Relaxed structures: F-43m GaP(110) on I-42d CuAlS2(110)

2 cells of GaP(110) on 1 of CuAlS2(110), with [1-12] along [1-11]; the film is strained by −2.9% and −3.9% in the plane and +2.3% along its normal. The learned potential PET-MAD placed the film on the substrate, for up to three pairs of terminations. DFT then relaxed up to 6 Å on each side of the interface, with the rest of the substrate held and the rest of the film rigid, and the same atoms of each slab alone.

The interface (10 Al, 10 Cu, 20 Ga, 20 P and 20 S atoms), relaxed in r2SCAN+rVV10:
80
Lattice="6.4192 0 0 -2.0808 6.0726 0 0 0 50.4" pbc="T T F"
S -0.998 5.329 6.722
S 3.221 2.352 7.095
Cu 2.865 0.174 7.633
Al 5.089 3.421 7.643
Cu -1.885 5.835 8.743
S 0.036 2.184 8.903
Al 2.129 3.019 8.924
S 2.254 5.283 8.995
Cu 5.379 3.022 10.749
Al 3.233 0.011 10.79
S 3.211 2.269 10.79
S -0.983 5.323 10.819
S 2.205 5.333 12.638
Al 0 0 12.662
S 0.008 2.257 12.687
Cu 2.169 3.036 12.662
Cu 3.21 0 14.528
Al -1.04 3.036 14.528
S -1.033 5.293 14.504
S 3.246 2.297 14.553
Cu 0 0 16.394
S 0.036 2.297 16.369
Al 2.169 3.036 16.394
S 2.177 5.293 16.419
S 3.217 2.257 18.235
Al 3.21 0 18.26
Cu -1.04 3.036 18.26
S -1.004 5.333 18.284
Al 6.41 0 20.118
Cu 2.17 3.036 20.123
S 2.2 5.329 20.099
S 0.007 2.261 20.16
S 3.238 2.281 22.01
Al 5.354 3.051 21.984
S -1.034 5.3 21.95
Cu 1.128 6.056 21.995
S 0.057 2.257 23.824
S 2.191 5.295 23.849
Al 2.22 3.062 23.874
Cu 4.36 6.008 23.892
P -1.006 5.307 25.709
P 3.287 2.196 25.765
Ga 1.177 5.947 25.84
Ga -0.98 3.041 25.876
P 0.108 2.18 27.748
Ga -1.927 5.94 27.732
Ga 2.286 2.937 27.76
P 2.293 5.238 27.758
P 3.319 2.192 29.716
Ga -0.915 2.931 29.717
P -0.931 5.233 29.722
Ga 1.253 5.96 29.719
P 0.112 2.193 31.684
Ga 2.293 2.928 31.684
P 2.281 5.23 31.684
Ga -1.957 5.964 31.684
P 3.322 2.193 33.649
Ga -0.916 2.928 33.649
P -0.928 5.23 33.649
Ga 1.253 5.964 33.649
P 0.112 2.193 35.614
Ga 2.293 2.928 35.614
P 2.281 5.23 35.614
Ga -1.957 5.964 35.614
P 3.322 2.193 37.58
Ga -0.916 2.928 37.58
P -0.928 5.23 37.58
Ga 1.253 5.964 37.58
Ga 2.278 2.941 39.512
Ga -1.972 5.978 39.512
P 0.091 2.209 39.563
P 2.26 5.246 39.563
P 3.319 2.199 41.47
P -0.931 5.236 41.47
Ga -0.912 2.929 41.59
Ga 1.257 5.966 41.59
Ga 6.229 0.118 43.083
Ga 1.979 3.155 43.083
P -0.042 2.306 43.711
P 2.127 5.342 43.711

The strained slab of F-43m GaP(110) alone (20 Ga and 20 P atoms), relaxed in r2SCAN+rVV10:
40
Lattice="6.4192 0 0 -2.0808 6.0726 0 0 0 32" pbc="T T F"
P 3.162 2.304 6.906
P -1.088 5.34 6.907
Ga 3.015 0.116 7.542
Ga 5.184 3.152 7.542
Ga 2.302 2.919 9.03
Ga -1.948 5.955 9.03
P 0.108 2.193 9.148
P 2.277 5.23 9.148
P 3.299 2.207 11.06
Ga -0.931 2.935 11.112
P -0.951 5.243 11.06
Ga 1.239 5.971 11.112
P 0.109 2.192 13.052
Ga 2.291 2.926 13.052
P 2.279 5.228 13.052
Ga -1.959 5.963 13.052
P 3.319 2.192 15.017
Ga -0.919 2.926 15.017
P -0.931 5.228 15.017
Ga 1.25 5.963 15.017
P 0.109 2.192 16.982
Ga 2.291 2.926 16.982
P 2.279 5.228 16.982
Ga -1.959 5.963 16.982
P 3.319 2.192 18.947
Ga -0.919 2.926 18.947
P -0.931 5.228 18.947
Ga 1.25 5.963 18.947
P 0.088 2.208 20.931
Ga 2.275 2.94 20.88
P 2.257 5.244 20.931
Ga -1.975 5.976 20.88
P 3.316 2.197 22.837
P -0.934 5.234 22.837
Ga -0.914 2.928 22.957
Ga 1.255 5.964 22.957
Ga 6.227 0.117 24.45
Ga 1.976 3.153 24.45
P -0.045 2.304 25.079
P 2.124 5.341 25.079
